Relaxed structures from a DFT study of the reaction Ge (adatom) + Si (top layer) → Ge (top layer) + Si (adatom) (incorporation of an adatom) on clean Si(001)-2×1, strained by −3.0% in its plane

They can include metastable forms and reference structures, such as a clean host or a free molecule. Learned potentials proposed many of the starting structures, and made any amorphous part.

A slab (GeH32Si112), relaxed in r2SCAN+rVV10 with the first 64 atoms held:
145
Lattice="14.9135 0 0 0 14.9135 0 0 0 25" pbc="T T F"
H 1.864 0.753 6
H 5.593 0.753 6
H 9.321 0.753 6
H 13.049 0.753 6
H 1.864 2.975 6
H 5.593 2.975 6
H 9.321 2.975 6
H 13.049 2.975 6
H 1.864 4.482 6
H 5.593 4.482 6
H 9.321 4.482 6
H 13.049 4.482 6
H 1.864 6.704 6
H 5.593 6.704 6
H 9.321 6.704 6
H 13.049 6.704 6
H 1.864 8.21 6
H 5.593 8.21 6
H 9.321 8.21 6
H 13.049 8.21 6
H 1.864 10.432 6
H 5.593 10.432 6
H 9.321 10.432 6
H 13.049 10.432 6
H 1.864 11.938 6
H 5.593 11.938 6
H 9.321 11.938 6
H 13.049 11.938 6
H 1.864 14.16 6
H 5.593 14.16 6
H 9.321 14.16 6
H 13.049 14.16 6
Si 1.864 1.864 6.993
Si 5.593 1.864 6.993
Si 9.321 1.864 6.993
Si 13.049 1.864 6.993
Si 1.864 5.593 6.993
Si 5.593 5.593 6.993
Si 9.321 5.593 6.993
Si 13.049 5.593 6.993
Si 1.864 9.321 6.993
Si 5.593 9.321 6.993
Si 9.321 9.321 6.993
Si 13.049 9.321 6.993
Si 1.864 13.049 6.993
Si 5.593 13.049 6.993
Si 9.321 13.049 6.993
Si 13.049 13.049 6.993
Si 0 1.864 8.38
Si 3.728 1.864 8.38
Si 7.457 1.864 8.38
Si 11.185 1.864 8.38
Si 0 5.593 8.38
Si 3.728 5.593 8.38
Si 7.457 5.593 8.38
Si 11.185 5.593 8.38
Si 0 9.321 8.38
Si 3.728 9.321 8.38
Si 7.457 9.321 8.38
Si 11.185 9.321 8.38
Si 0 13.049 8.38
Si 3.728 13.049 8.38
Si 7.457 13.049 8.38
Si 11.185 13.049 8.38
Si 3.723 11.175 9.743
Si 3.78 0.009 9.753
Si 11.254 0.001 9.769
Si 14.909 0.003 9.76
Si 3.762 3.723 9.776
Si 7.404 3.727 9.781
Si 11.192 3.726 9.778
Si 14.856 3.73 9.768
Si 3.79 7.456 9.773
Si 7.437 7.462 9.773
Si 11.227 7.463 9.784
Si 14.891 7.455 9.761
Si 7.409 11.186 9.767
Si 11.204 11.182 9.765
Si 14.855 11.185 9.764
Si 7.451 14.912 9.769
Si 1.895 0.001 11.067
Si 9.358 0.021 11.078
Si 1.847 3.724 11.062
Si 9.292 3.714 11.106
Si 1.881 7.452 11.059
Si 9.324 7.483 11.105
Si 1.839 11.187 11.067
Si 9.307 11.206 11.081
Si 5.607 0.03 11.207
Si 13.098 0.019 11.23
Si 13.023 3.734 11.24
Si 13.077 7.452 11.24
Si 5.542 11.148 11.185
Si 13.026 11.188 11.234
Si 5.58 3.696 11.271
Si 5.624 7.443 11.255
Si 1.874 1.864 12.433
Si 1.861 5.59 12.424
Si 9.315 5.604 12.449
Si 1.851 9.316 12.419
Si 1.897 13.049 12.432
Si 9.414 13.066 12.444
Si 9.298 1.849 12.486
Si 9.286 9.37 12.483
Si 5.523 13.034 12.532
Si 13.105 13.063 12.639
Si 5.636 1.831 12.728
Si 13.055 1.877 12.67
Si 5.59 5.573 12.684
Si 13.044 5.594 12.678
Si 5.561 9.324 12.668
Si 13.064 9.32 12.657
Si 7.485 13.03 13.741
Si 3.654 1.736 13.982
Si 11.113 1.757 13.978
Si 0.09 1.985 13.976
Si 7.534 5.405 13.991
Si 0.086 5.474 13.975
Si 3.633 5.702 13.975
Si 11.097 5.72 13.989
Si 3.619 9.194 13.969
Si 11.124 9.209 13.971
Si 0.087 9.445 13.98
Si 7.475 9.454 14.02
Si 0.117 12.94 13.965
Si 3.687 13.162 13.982
Si 11.206 13.262 13.978
Si 7.583 1.807 14.081
Si 1.011 0.009 14.716
Si 2.741 3.715 14.726
Si 10.202 3.728 14.734
Si 0.986 7.457 14.72
Si 2.756 11.192 14.714
Si 10.395 11.255 14.677
Ge 8.394 7.43 14.839
Si 8.371 14.779 15.199
Si 8.129 11.323 15.299
Si 10.746 0.031 15.549
Si 0.537 3.729 15.513
Si 8.004 3.662 15.506
Si 3.19 7.451 15.514
Si 10.696 7.475 15.533
Si 0.55 11.198 15.509
Si 3.219 14.903 15.515
Si 6.874 13.196 16.049

A slab (GeH32Si112), relaxed in r2SCAN+rVV10 with the first 64 atoms held:
145
Lattice="14.9135 0 0 0 14.9135 0 0 0 25" pbc="T T F"
H 1.864 0.753 6
H 5.593 0.753 6
H 9.321 0.753 6
H 13.049 0.753 6
H 1.864 2.975 6
H 5.593 2.975 6
H 9.321 2.975 6
H 13.049 2.975 6
H 1.864 4.482 6
H 5.593 4.482 6
H 9.321 4.482 6
H 13.049 4.482 6
H 1.864 6.704 6
H 5.593 6.704 6
H 9.321 6.704 6
H 13.049 6.704 6
H 1.864 8.21 6
H 5.593 8.21 6
H 9.321 8.21 6
H 13.049 8.21 6
H 1.864 10.432 6
H 5.593 10.432 6
H 9.321 10.432 6
H 13.049 10.432 6
H 1.864 11.938 6
H 5.593 11.938 6
H 9.321 11.938 6
H 13.049 11.938 6
H 1.864 14.16 6
H 5.593 14.16 6
H 9.321 14.16 6
H 13.049 14.16 6
Si 1.864 1.864 6.993
Si 5.593 1.864 6.993
Si 9.321 1.864 6.993
Si 13.049 1.864 6.993
Si 1.864 5.593 6.993
Si 5.593 5.593 6.993
Si 9.321 5.593 6.993
Si 13.049 5.593 6.993
Si 1.864 9.321 6.993
Si 5.593 9.321 6.993
Si 9.321 9.321 6.993
Si 13.049 9.321 6.993
Si 1.864 13.049 6.993
Si 5.593 13.049 6.993
Si 9.321 13.049 6.993
Si 13.049 13.049 6.993
Si 0 1.864 8.38
Si 3.728 1.864 8.38
Si 7.457 1.864 8.38
Si 11.185 1.864 8.38
Si 0 5.593 8.38
Si 3.728 5.593 8.38
Si 7.457 5.593 8.38
Si 11.185 5.593 8.38
Si 0 9.321 8.38
Si 3.728 9.321 8.38
Si 7.457 9.321 8.38
Si 11.185 9.321 8.38
Si 0 13.049 8.38
Si 3.728 13.049 8.38
Si 7.457 13.049 8.38
Si 11.185 13.049 8.38
Si 3.77 11.174 9.75
Si 3.741 0.006 9.757
Si 7.411 0 9.769
Si 11.221 0.005 9.755
Si 14.857 0.006 9.764
Si 3.773 3.734 9.761
Si 7.445 3.73 9.774
Si 11.236 3.727 9.782
Si 14.871 3.72 9.777
Si 14.867 7.45 9.76
Si 3.775 7.465 9.784
Si 7.406 7.459 9.784
Si 11.188 7.459 9.781
Si 7.435 11.182 9.761
Si 11.236 11.183 9.772
Si 14.902 11.18 9.753
Si 1.841 0.003 11.065
Si 9.324 0.013 11.053
Si 1.872 3.725 11.06
Si 9.343 3.743 11.103
Si 1.855 7.46 11.061
Si 9.288 7.488 11.118
Si 1.884 11.178 11.063
Si 9.329 11.182 11.074
Si 5.562 0.019 11.22
Si 13.031 0 11.239
Si 5.607 3.768 11.223
Si 13.035 7.415 11.22
Si 5.595 11.145 11.2
Si 13.092 11.155 11.215
Si 13.053 3.682 11.28
Si 5.595 7.499 11.292
Si 9.336 1.846 12.441
Si 1.836 1.866 12.434
Si 1.869 5.591 12.415
Si 1.888 9.319 12.435
Si 1.863 13.047 12.416
Si 9.392 13.064 12.395
Si 9.326 5.614 12.486
Si 9.309 9.366 12.494
Si 5.53 1.903 12.63
Si 13.095 9.274 12.623
Si 5.511 13.019 12.561
Si 13.086 13.025 12.614
Si 12.992 1.814 12.745
Si 5.605 5.613 12.691
Si 13.051 5.564 12.677
Si 5.661 9.376 12.754
Si 7.491 13.121 13.735
Si 7.492 1.982 13.89
Si 11.166 9.352 13.915
Si 11.167 12.841 13.901
Si 0.065 1.715 14.001
Si 3.617 2.01 13.982
Si 11.129 5.421 14.026
Si 3.639 5.49 13.968
Si 0.097 5.685 13.964
Si 7.532 5.818 14.035
Si 0.099 9.17 13.973
Si 3.664 9.462 13.993
Si 3.636 12.932 13.963
Si 0.089 13.139 13.956
Si 11.004 1.828 14.073
Si 7.616 9.453 14.131
Si 2.746 0.007 14.705
Si 0.984 3.7 14.724
Si 2.747 7.477 14.719
Si 0.985 11.158 14.71
Si 8.489 3.868 14.773
Si 10.249 7.416 14.751
Si 7.923 0.029 15.024
Si 8.581 11.472 15.021
Si 10.448 14.675 15.138
Si 3.188 3.751 15.52
Si 0.544 7.429 15.509
Si 10.9 11.114 15.46
Si 3.185 11.202 15.519
Si 0.548 14.872 15.509
Si 10.675 3.661 15.551
Ge 8.002 7.575 15.662
Si 8.936 13.548 16.56
